Relaxed structures: amorphous SiO2/HfO2 with an oxide layer of 50% In and 50% Mg

Each slab has the added oxide between SiO2 below and HfO2 above. Learned potentials melted, quenched and relaxed it. DFT then relaxed only its middle, for up to 12 steps.

A slab (Hf24In4Mg4O106Si24), relaxed in r2SCAN:
162
Lattice="10.5 0 0 0 10.5 0 0 0 30" pbc="T T F"
O 4.485 0.013 5.478
O 4.401 7.62 5.541
O 4.502 2.638 6.025
O 2.312 8.982 6.118
Si 3.951 9.093 6.077
O 3.802 5.15 6.22
Si 5.057 1.201 6.475
O 6.688 1.162 6.64
Si 4.222 6.594 6.822
O 2.048 3.235 6.853
Si 3.596 3.694 6.869
O 0.42 6.954 7.255
Si 1.615 8.083 7.327
O 8.996 0.065 7.527
O 10.227 4.294 7.478
O 4.698 9.013 7.541
O 5.656 6.439 7.564
O 2.917 7.122 7.736
O 8.428 6.353 7.754
Si 7.608 0.792 7.956
O 4.47 0.941 7.992
Si 0.862 3.185 7.953
Si 9.959 5.845 7.994
O 0.477 1.61 8.136
O 0.916 9.347 8.128
Si 10.395 0.1 8.389
O 4.059 3.789 8.416
Si 6.963 6.134 8.456
O 6.933 4.547 8.747
Si 5.059 10.08 8.689
O 8.03 2.126 8.828
O 6.671 10.283 8.855
O 1.39 3.783 9.379
O 10.228 6.029 9.549
Si 3.036 3.37 9.656
Si 7.512 3.369 9.73
O 6.78 7.117 9.714
O 2.922 1.786 9.915
O 9.879 10.413 9.92
O 4.261 10.038 10.119
O 8.849 3.662 10.641
O 6.271 2.979 10.762
Si 3.139 0.478 10.867
O 3.756 4.007 11.002
O 1.724 10.138 11.039
Si 6.012 7.002 11.131
O 4.414 7.221 11.124
Si 0.207 0.187 11.27
O 0.399 1.812 11.416
In 0.381 6.044 11.392
O 6.161 5.412 11.513
Si 5.325 4.04 11.579
Si 9.847 3.058 11.789
O 6.713 8.115 12.044
O 0.495 4.114 12.238
O 2.064 6.645 12.242
O 3.37 1.132 12.336
O 9.388 6.984 12.472
Si 3.522 7.215 12.516
O 9.837 10.141 12.531
Mg 2.073 2.775 12.83
O 9.025 2.423 12.989
Hf 7.942 9.282 12.965
O 3.594 8.679 13.137
O 5.205 3.621 13.173
O 6.982 0.393 13.295
O 4.272 6.07 13.479
In 7.134 2.332 13.974
Si 9.502 7.063 14.068
In 3.041 10.379 14.06
Mg 10.017 1.126 14.225
O 2.856 3.93 14.322
Si 4.341 4.657 14.259
O 1.439 1.537 14.364
O 0.457 7.614 14.533
O 8.283 8.046 14.515
O 7.408 4.182 14.673
O 9.588 5.599 14.89
O 3.979 1.207 15.381
O 8.484 1.701 15.453
Hf 1.223 6.021 15.637
O 9.764 10.132 15.591
O 4.948 4.662 15.731
Si 8.289 4.918 15.761
O 2.457 9.181 15.756
Hf 2.381 2.519 15.999
O 3.072 6.604 15.991
O 4.954 8.636 16.048
O 7.093 9.924 15.987
Si 8.44 0.294 16.238
Mg 0.59 8.91 16.172
O 7.512 6.2 16.318
O 1.19 4.211 16.424
Si 3.47 8.111 16.45
Hf 5.195 0.249 16.788
Hf 6.844 7.954 16.889
O 6.252 1.858 17.036
O 8.875 4.036 17.029
O 0.427 6.97 17.105
O 1.264 1.86 17.549
O 3.582 3.174 17.59
O 8.551 0.648 17.833
Hf 4.89 4.802 17.768
O 3.493 0.286 17.928
O 5.656 6.761 18.087
O 3.345 8.044 18.083
O 8.346 8.318 18.105
O 0.764 9.402 18.09
Hf 7.68 2.642 18.184
In 0.228 4.022 18.288
O 6.002 9.601 18.319
Mg 10.409 0.649 18.626
O 6.474 4.14 18.566
Hf 10.117 7.75 18.848
Hf 2.901 1.833 19.035
Hf 2.508 9.281 19.336
O 9.634 2.575 19.426
O 10.398 5.721 19.479
O 4.074 5.358 19.678
Hf 7.341 10.149 19.688
O 6.907 1.684 19.808
O 1.687 3.464 19.866
Hf 5.186 7.111 20.027
O 9.338 9.966 19.983
O 1.361 0.782 20.123
O 1.076 8.196 20.25
O 4.258 2.667 20.282
O 3.713 0.107 20.422
O 6.674 8.461 20.628
O 9.224 7.505 20.794
O 3.62 7.957 20.904
Hf 0.318 2.4 21.207
Hf 3.16 4.223 21.206
Hf 5.768 2.243 21.554
Hf 10.482 5.964 21.563
O 6.166 6.206 21.561
Hf 10.338 9.302 21.647
O 6.537 0.305 21.744
O 1.992 5.676 21.889
Hf 2.895 0.585 22.124
O 10.085 4.009 22.17
Hf 7.758 7.628 22.205
O 10.044 0.841 22.267
O 2.143 2.513 22.296
O 4.777 4.137 22.398
O 1.61 9.64 22.428
O 7.565 2.716 22.462
O 0.523 7.551 22.675
Hf 2.615 7.709 22.679
O 8.7 9.307 22.823
O 4.612 1.327 22.948
O 8.821 6.05 22.912
Hf 8.333 0.966 23.382
Hf 5.419 5.85 23.421
O 3.732 9.441 23.38
Hf 5.651 9.892 23.361
O 6.217 7.92 23.532
Hf 8.457 4.093 23.596
O 3.665 6.581 23.923
O 6.803 4.851 24.395
O 9.056 2.437 24.501
O 6.891 0.273 24.552

A slab (Hf24In4Mg4O106Si24), relaxed in r2SCAN:
162
Lattice="10.5 0 0 0 10.5 0 0 0 28" pbc="T T F"
O 0.985 2.749 5.065
O 1.237 5.369 5.192
O 4.037 5.784 5.263
O 2.121 0.061 5.439
O 10.129 0.573 5.44
O 2.299 7.861 5.417
O 9.185 4.072 5.648
Si 2.515 6.272 5.74
O 8.583 8.67 5.744
Si 1.067 1.28 5.774
O 7.373 2.01 5.827
Si 0.334 4.105 5.762
O 6.572 4.59 5.751
O 6.233 7.219 5.811
Si 5.492 5.781 6.077
Si 7.741 3.559 6.279
Si 1.964 9.177 6.314
O 6.373 9.893 6.284
Si 7.108 8.425 6.443
Si 9.562 9.841 6.352
Si 7.122 0.737 6.842
O 0.416 9.106 6.864
O 1.441 1.63 7.343
O 8.574 0.166 7.369
O 0.587 4.054 7.363
O 2.531 6.176 7.357
O 5.068 5.57 7.637
O 2.905 9.26 7.64
O 7.752 3.458 7.934
O 3.155 3.699 7.908
O 7.347 8.009 8.003
O 6.284 1.317 8.099
Si 1.657 3.068 8.079
Si 3.575 5.255 8.192
Si 2.825 9.776 9.132
O 3.308 0.816 9.263
O 9.522 8.313 9.434
Si 7.896 8.383 9.464
Si 6.721 0.824 9.631
Si 7.846 3.486 9.564
O 1.342 3.01 9.666
O 3.553 5.849 9.726
O 1.277 9.828 9.668
O 7.371 9.864 9.819
O 9.391 3.803 9.937
O 3.606 8.63 9.985
O 7.758 1.936 10.09
O 1.392 7.23 10.13
Si 0.4 8.512 10.231
O 6.783 4.407 10.319
Si 2.991 7.181 10.485
O 7.335 7.314 10.531
O 5.437 0.794 10.63
Si 3.943 1.503 10.597
Si 0.138 3.19 10.746
O 4.069 3.075 10.773
O 0.085 1.786 11.567
Mg 1.342 0.249 11.674
O 0.252 8.999 11.721
O 3.268 0.785 11.899
In 5.488 4.072 11.896
O 0.342 4.324 11.921
Si 7.344 6.86 12.079
O 3.303 7.177 12.071
O 8.529 5.771 12.345
O 5.761 6.477 12.451
O 6.388 2.231 12.679
Mg 5.106 0.789 12.81
O 7.876 8.12 12.93
Si 9.684 4.828 12.982
Si 4.261 6.58 13.273
O 8.819 3.409 13.368
O 8.863 10.432 13.449
O 3.681 5.042 13.466
Mg 10.335 9.046 13.53
O 1.061 0.144 13.65
In 10.019 1.637 13.657
O 6.179 10.008 13.719
Si 7.189 3.066 13.815
O 6.427 4.453 13.834
Si 7.66 9.429 13.845
O 0.07 5.405 14.186
In 1.924 4.552 14.522
O 4.235 7.433 14.632
O 4.278 1.309 14.907
O 0.863 2.681 14.882
In 2.507 0.293 14.993
O 0.429 8.188 15.021
O 7.395 2.099 15.096
Mg 5.978 0.391 15.406
O 7.976 8.956 15.359
O 2.534 3.885 16.485
O 2.605 9.211 16.46
O 2.375 6.52 16.639
O 5.682 9.162 16.619
O 9.455 1.293 16.728
O 5.932 6.572 16.737
Hf 4.151 7.754 16.714
O 2.293 1.322 16.849
O 5.85 3.75 16.78
O 9.335 3.865 16.755
Hf 0.746 7.762 16.775
O 9.328 6.849 16.893
Hf 7.506 7.835 16.947
Hf 0.554 2.652 16.966
O 5.913 1.281 17.09
Hf 4.182 2.584 17.062
Hf 7.653 2.676 17.115
O 0.493 9.377 18.036
O 7.71 9.378 18.248
Hf 9.381 0.118 18.338
Hf 2.409 5.237 18.262
Hf 5.856 5.206 18.274
Hf 9.385 5.31 18.27
Hf 2.358 10.396 18.299
O 0.7 4.095 18.387
Hf 5.742 10.29 18.385
O 4.073 4.001 18.532
O 7.626 4.16 18.545
O 4.026 9.219 18.534
O 4.121 6.572 18.615
O 4.05 1.287 18.723
O 0.687 6.578 18.733
O 0.61 1.361 18.764
O 7.777 1.435 18.783
O 7.575 6.642 18.755
O 2.374 0.204 20.408
O 5.883 0.208 20.406
O 9.384 0.207 20.401
O 2.372 5.456 20.41
O 5.881 5.461 20.406
O 9.378 5.46 20.412
O 2.376 2.728 20.608
O 5.879 2.732 20.598
O 9.377 2.735 20.599
O 2.386 7.981 20.605
O 5.886 7.984 20.596
O 9.389 7.982 20.604
Hf 0.625 1.614 20.891
Hf 4.129 1.617 20.893
Hf 7.63 1.616 20.887
Hf 0.635 6.865 20.898
Hf 4.135 6.867 20.891
Hf 7.635 6.867 20.892
Hf 2.377 4.199 21.993
Hf 5.88 4.201 21.987
Hf 9.378 4.2 21.993
Hf 2.387 9.45 21.993
Hf 5.888 9.45 21.988
Hf 9.388 9.453 21.989
O 0.63 0.239 22.362
O 4.132 0.241 22.361
O 7.639 0.241 22.357
O 0.623 3.048 22.42
O 4.131 3.052 22.418
O 7.627 3.05 22.416
O 0.629 5.489 22.37
O 4.128 5.491 22.359
O 7.626 5.493 22.365
O 0.64 8.297 22.425
O 4.141 8.3 22.42
O 7.635 8.3 22.417

A slab (Hf24In4Mg4O106Si24), relaxed in r2SCAN:
162
Lattice="10.5 0 0 0 10.5 0 0 0 28" pbc="T T F"
O 5.09 1.649 5.088
O 2.459 2.173 5.103
O 3.092 10.142 5.07
O 7.808 2.2 5.353
O 2.63 7.328 5.377
Si 3.602 1.123 5.573
O 6.095 4.151 5.614
O 10.441 2.784 5.668
O 9.418 0.23 5.831
Si 6.279 2.517 5.804
O 2.141 4.635 5.761
O 0.182 6.115 5.823
Si 3.26 8.761 5.92
Si 1.507 3.139 6
Si 9.194 1.832 6.129
O 4.846 8.746 6.144
Si 1.749 6.162 6.153
O 8.343 5.433 6.26
O 9.32 8.074 6.388
Si 6.777 5.261 6.605
O 6.265 6.781 6.56
O 7.219 9.412 6.683
Si 9.443 6.507 6.759
Si 8.832 9.543 6.784
Si 6.088 8.315 7.05
O 3.617 1.126 7.204
O 6.202 2.205 7.403
O 2.619 8.9 7.398
O 1.699 2.822 7.595
O 8.988 1.961 7.754
O 1.749 6.509 7.761
O 6.53 4.688 8.104
Si 3.077 2.262 8.231
O 4.138 3.494 8.331
O 9.324 9.931 8.282
O 9.465 6.393 8.391
Si 5.746 3.326 8.482
Si 2.61 7.685 8.473
O 5.972 8.357 8.683
O 3.969 6.852 8.787
Si 9.35 0.943 8.951
O 0.341 1.157 9.431
O 2.859 1.487 9.634
Si 5.117 7.523 9.74
Si 9.177 5.688 9.816
O 2.096 8.207 9.944
O 6.23 2.959 9.958
O 8.646 4.212 9.988
O 8.349 1.487 10.106
Si 1.469 1.556 10.495
Si 7.727 2.889 10.629
O 5.657 6.293 10.665
O 4.524 8.712 10.663
O 1.409 3.092 10.979
O 3.784 4.323 11.061
O 9.488 6.559 11.057
Si 3.079 8.26 11.291
Si 4.501 5.637 11.681
O 10.204 9.026 11.672
O 1.285 0.604 11.762
O 3.339 6.743 11.797
Si 2.562 3.639 12.018
O 7.413 3.079 12.17
Si 9.659 7.66 12.364
Si 0.007 10.394 12.528
O 9.27 0.889 12.591
O 2.823 9.112 12.606
O 3.445 2.429 12.712
In 5.428 2.966 12.785
O 8.132 7.931 12.818
O 1.894 4.649 13.008
O 5.143 5.148 13.096
O 5.878 1.084 13.541
O 0.167 7.124 13.464
In 4.48 10.075 13.743
O 5.65 8.355 13.78
O 0.476 10.048 14.037
In 7.951 1.107 14.136
Si 7.256 8.199 14.179
In 1.668 8.238 14.444
Mg 5.117 6.562 14.599
Mg 2.49 4.733 14.806
Mg 1.515 0.993 14.885
O 3.086 6.641 14.926
O 7.756 9.604 14.872
O 8.59 2.861 14.96
O 7.206 6.775 14.974
O 2.92 10.02 15.046
O 1.657 2.923 15.198
Mg 10.323 3.89 15.216
O 3.765 4.578 16.541
O 1.217 5.059 16.537
O 9.183 4.739 16.63
O 1.425 8.201 16.641
O 9.198 1.024 16.735
O 6.714 1.19 16.699
O 9.163 8.127 16.746
O 3.941 1.195 16.789
O 6.647 4.622 16.761
O 1.431 0.993 16.864
O 3.948 8.188 16.882
O 6.653 8.213 16.938
Hf 7.999 2.912 16.977
Hf 7.922 6.436 17.024
Hf 2.738 2.804 17.088
Hf 2.772 6.478 17.077
Hf 8.004 9.852 17.102
Hf 2.859 9.91 17.201
Hf 0.023 1.1 18.299
Hf 5.419 1.204 18.288
Hf 5.354 4.615 18.296
Hf 0.076 4.762 18.255
Hf 0.073 8.144 18.26
O 9.507 2.942 18.368
Hf 5.337 8.16 18.38
O 4.237 2.941 18.537
O 4.236 6.319 18.483
O 9.435 6.408 18.535
O 9.463 9.855 18.588
O 4.281 9.969 18.628
O 6.774 2.897 18.741
O 1.504 3.004 18.658
O 6.754 6.377 18.74
O 1.501 6.457 18.724
O 1.503 9.827 18.762
O 6.782 9.989 18.766
O 0.367 1.175 20.413
O 5.616 1.17 20.425
O 0.362 4.67 20.413
O 5.612 4.665 20.427
O 0.364 8.172 20.415
O 5.613 8.161 20.426
O 2.896 1.169 20.609
O 8.144 1.168 20.619
O 2.892 4.674 20.611
O 8.139 4.665 20.627
O 2.893 8.172 20.611
O 8.142 8.167 20.622
Hf 1.778 2.921 20.892
Hf 7.027 2.915 20.913
Hf 1.777 6.422 20.895
Hf 7.027 6.416 20.913
Hf 1.779 9.922 20.895
Hf 7.031 9.917 20.909
Hf 4.362 1.168 22.006
Hf 9.62 1.169 22.004
Hf 4.361 4.669 22.007
Hf 9.619 4.666 22.005
Hf 4.361 8.168 22.007
Hf 9.617 8.168 22.005
O 0.415 2.921 22.371
O 3.215 2.92 22.422
O 5.657 2.915 22.386
O 8.472 2.915 22.438
O 0.413 6.419 22.372
O 3.215 6.422 22.426
O 5.658 6.413 22.386
O 8.473 6.419 22.435
O 0.413 9.923 22.37
O 3.214 9.92 22.429
O 5.657 9.918 22.376
O 8.471 9.919 22.435

A slab (Hf24In4Mg4O106Si24), relaxed in r2SCAN:
162
Lattice="10.5 0 0 0 10.5 0 0 0 28" pbc="T T F"
O 4.387 8.602 5.2
O 2.157 7.042 5.34
O 7.006 9.18 5.365
O 1.742 9.541 5.418
O 4.971 0.527 5.61
O 9.665 8.575 5.628
Si 2.89 8.423 5.776
Si 5.517 9.542 5.917
O 10.315 5.756 6.02
O 10.125 0.453 6.148
O 5.868 2.868 6.055
O 2.182 4.626 6.08
O 7.888 6.806 6.124
O 8.047 4.34 6.224
Si 8.16 8.385 6.199
Si 0.329 9.527 6.238
Si 1.388 6 6.317
O 3.144 2.26 6.363
Si 4.702 1.822 6.521
O 0.4 2.81 6.538
Si 8.85 5.644 6.689
Si 1.938 3.24 6.843
Si 7.188 3.207 6.946
Si 9.874 1.693 7.12
O 8.286 2.009 7.102
O 3.113 8.473 7.393
O 5.635 9.435 7.53
O 1.496 6.551 7.849
O 8.072 8.752 7.793
O 0.643 9.047 7.776
O 4.987 1.571 8.114
O 8.966 5.626 8.312
Si 1.843 8.073 8.317
O 1.97 3.516 8.428
O 6.578 3.609 8.416
O 10.328 1.296 8.604
Si 6.776 9.222 8.657
Si 5.412 2.761 9.175
O 7.208 -0.001 9.576
O 6.28 8.059 9.672
O 4.111 3.516 9.767
Si 2.536 3.177 9.88
Si 8.773 5.722 9.903
O 2.205 7.998 9.878
Si 0.495 1.246 10.057
O 2.098 1.609 10.079
O 7.18 5.586 10.365
O 8.806 7.296 10.396
O 6.056 2.171 10.509
Si 7.147 7.203 10.735
O 0.259 10.321 10.728
Si 6.789 0.823 10.912
O 10.22 2.396 10.867
O 9.778 4.932 10.885
O 1.762 4.039 11.015
Si 0.23 3.769 11.538
Si 2.514 8.205 11.461
O 3.275 9.637 11.561
O 5.753 10.326 11.732
O 7.855 1.156 12.056
O 3.343 7.027 12.227
O 6.955 7.632 12.25
O 1.118 8.419 12.246
Si 0.077 9.688 12.208
O 9.137 9.018 12.422
Si 4.295 10.454 12.498
O 3.916 1.505 12.757
Mg 7.319 9.483 12.893
O 0.092 3.535 13.118
In 8.955 7.059 13.143
O 0.213 0.197 13.439
O 3.268 4.593 13.474
Si 3.657 6.146 13.611
O 7.844 5.271 13.718
In 7.132 2.089 13.843
O 4.468 9.612 13.882
O 0.134 6.181 14.027
O 5.258 6.229 13.977
Mg 0.166 1.876 14.27
Hf 3.633 2.819 14.275
O 7.037 0.102 14.411
O 5.862 3.717 14.371
Si 6.434 5.284 14.593
In 9.561 4.49 14.748
O 2.867 6.842 14.849
O 8.584 8.061 14.919
Mg 2.961 8.831 14.861
O 8.799 2.532 14.962
O 1.931 2.204 15.052
Mg 9.895 9.595 15.061
O 1.135 8.775 15.16
O 4.81 1.539 15.348
Hf 5.57 10.093 15.674
Hf 0.932 6.944 15.792
O 6.88 5.795 16.093
O 9.76 5.73 16.416
O 9.726 0.431 16.458
O 3.813 9.416 16.478
O 3.584 3.745 16.622
O 6.734 8.773 16.747
Hf 8.28 7.389 16.838
O 10.361 3.241 16.892
O 10.153 8.169 17.041
O 6.472 0.829 17.138
O 6.944 3.341 17.051
Hf 8.637 2.07 17.215
In 1.83 2.314 17.175
Hf 5.107 2.423 17.2
O 1.673 5.927 17.526
O 3.792 1.26 18.042
O 1.389 0.548 18.056
O 5.008 6.02 18.215
Hf 10.242 4.797 18.276
Hf 6.695 4.946 18.325
Hf 3.327 5.014 18.319
Hf 10.287 9.848 18.255
O 8.385 6.008 18.429
Hf 3.178 9.869 18.363
Hf 6.92 9.886 18.491
O 8.606 0.7 18.677
O 8.724 3.478 18.831
O 1.597 3.679 18.837
O 8.454 8.635 18.788
O 5.039 3.577 18.885
O 1.557 8.737 18.879
O 5.056 9.124 18.914
O 3.299 4.748 20.502
O 6.801 4.744 20.501
O 10.298 4.747 20.501
O 3.305 9.993 20.497
O 6.8 9.996 20.5
O 10.306 9.998 20.497
O 3.302 2.22 20.688
O 6.797 2.219 20.692
O 10.299 2.222 20.694
O 3.299 7.468 20.698
O 6.804 7.466 20.689
O 10.296 7.47 20.695
Hf 1.55 3.337 20.981
Hf 5.048 3.339 20.983
Hf 8.548 3.337 20.983
Hf 1.549 8.584 20.98
Hf 5.052 8.585 20.981
Hf 8.549 8.586 20.98
Hf 3.302 0.749 22.079
Hf 10.301 0.749 22.081
Hf 6.798 0.751 22.083
Hf 3.296 5.998 22.088
Hf 6.8 6 22.085
Hf 10.295 5.999 22.086
O 8.553 9.96 22.448
O 1.553 1.895 22.504
O 5.047 1.9 22.511
O 8.547 1.899 22.51
O 1.547 4.703 22.456
O 5.046 4.707 22.458
O 8.547 4.707 22.456
O 1.543 7.145 22.51
O 5.052 7.148 22.509
O 8.545 7.151 22.515
O 1.554 9.953 22.452
O 5.053 9.956 22.454

A slab (Hf24In4Mg4O106Si24), relaxed in r2SCAN:
162
Lattice="10.5 0 0 0 10.5 0 0 0 28" pbc="T T F"
O 2.104 0.169 5.139
O 1.002 2.716 5.076
O 2.278 7.878 5.098
O 9.487 4.816 5.193
O 1.642 5.239 5.205
O 3.65 2.209 5.341
O 10.461 9.365 5.4
Si 0.465 4.179 5.618
Si 2.14 1.703 5.691
Si 1.547 9.244 5.68
O 7.857 9.764 5.747
O 6.905 5.936 5.841
O 4.192 6.049 5.783
Si 2.596 6.413 5.803
O 9.032 7.354 5.784
O 5.622 3.816 5.94
O 6.033 1.217 6.113
Si 8.516 5.862 6.054
Si 9.152 8.893 6.212
Si 4.952 2.414 6.289
Si 5.515 5.344 6.456
Si 6.982 0.121 6.815
O 0.287 3.91 7.208
O 2.01 1.713 7.327
O 1.738 9.137 7.283
O 2.138 6.531 7.358
O 8.753 5.523 7.618
O 6.092 9.52 7.645
O 8.085 0.843 7.798
O 4.447 2.524 7.839
O 9.304 9.105 7.847
O 5.449 5.414 8.092
O 3.814 0.083 8.207
Si 2.284 7.912 8.18
Si 9.769 4.477 8.308
Si 3.244 1.565 8.369
O 3.886 8.082 8.429
Si 4.805 9.402 8.616
Si 9.101 10.451 8.752
O 9.073 3.308 9.139
O 10.395 0.731 9.156
O 0.109 5.401 9.325
O 1.471 7.872 9.563
Si 5.566 5.376 9.737
O 2.578 1.638 9.863
O 6.732 4.226 10.106
O 5.293 9.59 10.139
O 8.38 9.916 10.143
O 4.056 4.852 10.241
Mg 0.512 1.978 10.337
Si 8.175 3.667 10.466
O 5.997 6.627 10.588
Si 0.224 5.171 10.9
O 1.495 4.092 11.011
O 8.112 2.213 11.09
Si 1.193 7.953 11.152
Si 3.14 4.224 11.398
O 9.284 4.524 11.374
Si 2.838 1.433 11.521
O 0.027 9.041 11.461
Si 8.998 9.517 11.577
O 3.722 2.75 11.737
O 0.549 6.519 11.671
Si 5.234 9.983 11.681
O 3.749 0.182 11.982
O 6.362 0.566 12.026
O 2.516 8.203 11.959
O 1.34 1.457 12.096
Mg 6.54 7.267 12.312
Si 7.681 1.402 12.401
O 8.016 8.587 12.405
O 9.028 0.414 12.576
O 5.204 8.754 12.72
O 3.142 4.89 12.856
O 7.482 2.376 13.621
Hf 3.263 8.971 13.698
O 1.481 9.769 14.043
O 7.372 6.873 14.123
In 0.195 0.823 14.164
Si 3.877 4.449 14.257
O 4.61 3.019 14.394
O 4.932 5.665 14.507
In 7.712 8.866 14.652
O 2.824 7.485 14.887
O 6.639 0.09 14.99
Mg 0.795 8.107 14.997
O 10.341 2.67 15.089
O 4.016 10.147 15.138
Hf 6.201 2.048 15.153
Mg 0.734 4.55 15.165
O 9.657 9.512 15.205
O 2.718 4.681 15.403
In 6.921 5.431 15.416
O 10.422 6.365 15.354
O 7.283 3.481 16.081
Hf 3.857 6.353 16.305
O 6.512 8.391 16.526
Hf 5.031 9.864 16.725
O 0.791 1.107 16.987
O 5.688 1.296 17.043
O 5.422 5.234 16.97
O 0.998 8.175 17.022
O 0.272 4.478 17.119
Hf 9.812 2.594 17.199
Hf 10.011 6.525 17.302
O 4.072 8.078 17.35
In 10.073 9.845 17.287
O 8.642 0.86 17.442
O 8.07 5.919 17.378
O 2.74 6.123 17.964
O 8.991 8.225 18.048
O 2.962 2.961 18.243
O 3.319 10.197 18.174
Hf 6.757 4.58 18.389
Hf 7.075 7.986 18.414
Hf 2.073 1.223 18.541
Hf 7.028 1.377 18.542
O 8.276 3.122 18.459
Hf 2.339 8.327 18.482
Hf 1.77 4.48 18.574
O 6.247 9.849 18.849
O 0.493 2.755 19.01
O 0.858 9.867 19.047
O 5.802 2.929 19.066
O 0.49 6.278 19.054
O 6.066 6.401 19.108
O 7.116 1.124 20.643
O 7.119 4.631 20.646
O 7.117 8.123 20.65
O 1.869 1.128 20.655
O 1.872 4.625 20.662
O 1.869 8.121 20.655
O 4.589 1.116 20.843
O 9.845 1.126 20.845
O 9.846 4.623 20.849
O 4.593 8.117 20.849
O 9.844 8.124 20.843
O 4.595 4.619 20.852
Hf 0.463 2.874 21.144
Hf 5.705 2.868 21.127
Hf 0.463 6.374 21.14
Hf 5.712 6.369 21.137
Hf 0.46 9.873 21.135
Hf 5.707 9.869 21.132
Hf 3.125 1.116 22.24
Hf 8.372 1.123 22.229
Hf 3.128 4.616 22.245
Hf 8.373 4.623 22.232
Hf 3.125 8.115 22.241
Hf 8.375 8.123 22.232
O 1.833 2.868 22.618
O 7.08 2.876 22.595
O 1.833 6.375 22.617
O 7.082 6.374 22.611
O 1.833 9.873 22.606
O 7.081 9.879 22.601
O 4.277 2.863 22.662
O 9.521 2.872 22.665
O 4.277 6.365 22.668
O 9.522 6.375 22.658
O 4.276 9.866 22.665
O 9.522 9.873 22.658

A slab (Hf24In4Mg4O106Si24), relaxed in r2SCAN:
162
Lattice="10.5 0 0 0 10.5 0 0 0 28" pbc="T T F"
O 3.56 4.599 5.002
O 1.228 3.155 5.205
O 5.62 2.829 5.329
O 6.222 5.467 5.256
O 1.014 5.761 5.355
O 0.452 0.403 5.6
Si 5.069 4.354 5.649
O 6.392 0.08 5.713
Si 2.032 4.522 5.654
O 8.871 6.285 5.67
O 6.923 8.059 5.778
O 0.21 8.219 5.86
Si 7.275 6.494 6.011
Si 0.953 1.858 6.166
Si 10.4 6.647 6.156
Si 6.131 1.59 6.281
Si 10.399 9.663 6.533
Si 7.186 9.444 6.592
O 8.786 9.761 6.703
O 2.431 1.623 6.776
O 7.603 1.926 6.84
O 10.278 2.245 7.22
O 4.848 4.446 7.256
O 2.263 4.556 7.266
O 5.017 1.381 7.434
O 8.531 4.134 7.596
O 7.056 6.276 7.603
Si 8.781 2.547 7.727
O 0.083 6.417 7.767
Si 3.51 1.493 7.968
O 0.661 9.747 7.978
O 6.623 9.384 8.127
Si 3.548 4.322 8.225
Si 7.683 5.137 8.534
O 3.064 0.186 8.777
O 3.448 2.837 8.872
Si 1.555 10.269 9.175
O 8.668 2.059 9.255
Si 10.05 6.78 9.267
O 3.311 5.332 9.452
O 8.842 5.735 9.524
O 9.409 8.212 9.609
O 6.71 4.487 9.669
O 0.791 1.059 9.804
In 7.45 8.828 9.865
O 0.894 6.443 10.161
O 1.751 9.22 10.37
Si 2.414 6.108 10.541
Si 8.252 1.538 10.701
O 7.578 0.136 10.843
O 3.377 7.312 10.963
O 5.954 8.059 11.049
Si 0.721 1.488 11.341
Si 6.802 4.295 11.317
O 7.412 2.705 11.512
O 1.393 2.937 11.489
O 9.625 1.593 11.736
Si 4.592 7.965 11.833
Si 2.189 9.492 11.901
O 5.378 4.402 11.969
O 2.264 5.277 11.986
O 7.958 5.155 12.129
O 3.825 9.455 12.184
O 1.603 0.483 12.275
Si 1.461 4.021 12.677
O 1.363 8.418 12.762
Mg 4.073 5.13 13.124
O 4.578 7.088 13.225
O 9.261 9.068 13.21
Mg 8.425 2.36 13.281
O 10.49 4.061 13.396
O 6.527 8.978 13.724
O 7.606 0.717 13.802
Si 0.121 8.362 13.792
In 5.467 0.335 13.891
Hf 8.851 5.364 13.897
O 2.438 3.777 13.958
O 10.383 6.779 14.125
Si 7.991 9.645 14.055
O 5.009 2.383 14.288
O 7.389 3.667 14.315
Si 5.892 3.592 14.932
O 4.977 4.992 14.91
In 5.812 7.3 14.915
O 3.944 0.064 15.147
Mg 3.148 1.946 15.114
O 7.644 6.355 15.078
O 1.017 1.804 15.195
O 0.612 8.964 15.199
Hf 0.921 3.658 15.606
O 8.241 9.433 15.612
O 9.493 4.461 15.712
Mg 0.865 7.193 16.094
O 2.891 3.579 16.479
In 0.822 0.086 16.575
O 5.915 3.448 16.576
O 5.364 8.497 16.558
O 2.638 6.339 16.81
O 9.434 1.38 16.869
O 2.682 1.102 17.044
Hf 8.1 5.41 17.031
O 9.64 6.725 16.983
O 6.13 0.759 17.084
Hf 4.258 5.022 17.094
O 6.102 6.075 17.09
Hf 4.217 10.19 17.222
O 2.317 9.094 17.267
Hf 8.05 10.442 17.3
O 0.712 3.54 17.694
O 9.98 9.565 17.837
O 8.021 3.74 18.184
Hf 6.064 2.382 18.389
Hf 2.561 2.514 18.414
Hf 5.987 7.665 18.433
Hf 9.64 2.501 18.492
Hf 2.705 7.615 18.497
O 7.596 8.9 18.475
O 4.35 3.688 18.605
Hf 9.485 7.841 18.602
O 4.398 8.908 18.824
O 4.364 1.19 18.91
O 4.309 6.332 18.894
O 7.877 6.434 18.921
O 7.845 1.275 18.99
O 0.866 1.373 19.031
O 0.851 6.95 18.994
O 2.591 2.417 20.627
O 6.094 2.42 20.624
O 9.585 2.423 20.628
O 2.607 7.666 20.62
O 6.1 7.67 20.62
O 9.593 7.671 20.626
O 2.599 5.139 20.819
O 6.099 5.141 20.822
O 9.599 5.145 20.829
O 2.596 10.391 20.816
O 6.1 10.394 20.814
O 9.598 10.393 20.818
Hf 0.847 1.007 21.109
Hf 4.348 1.008 21.104
Hf 7.847 1.012 21.107
Hf 0.852 6.254 21.109
Hf 4.351 6.257 21.106
Hf 7.848 6.26 21.112
Hf 2.597 3.671 22.212
Hf 6.096 3.671 22.212
Hf 9.595 3.672 22.216
Hf 2.602 8.919 22.204
Hf 6.1 8.922 22.204
Hf 9.599 8.924 22.209
O 0.841 2.375 22.582
O 4.346 2.377 22.579
O 7.84 2.379 22.584
O 0.851 4.817 22.641
O 4.345 4.82 22.637
O 7.846 4.822 22.641
O 0.856 7.625 22.576
O 4.355 7.628 22.577
O 7.845 7.63 22.584
O 0.849 10.066 22.635
O 4.348 10.07 22.629
O 7.851 10.072 22.632
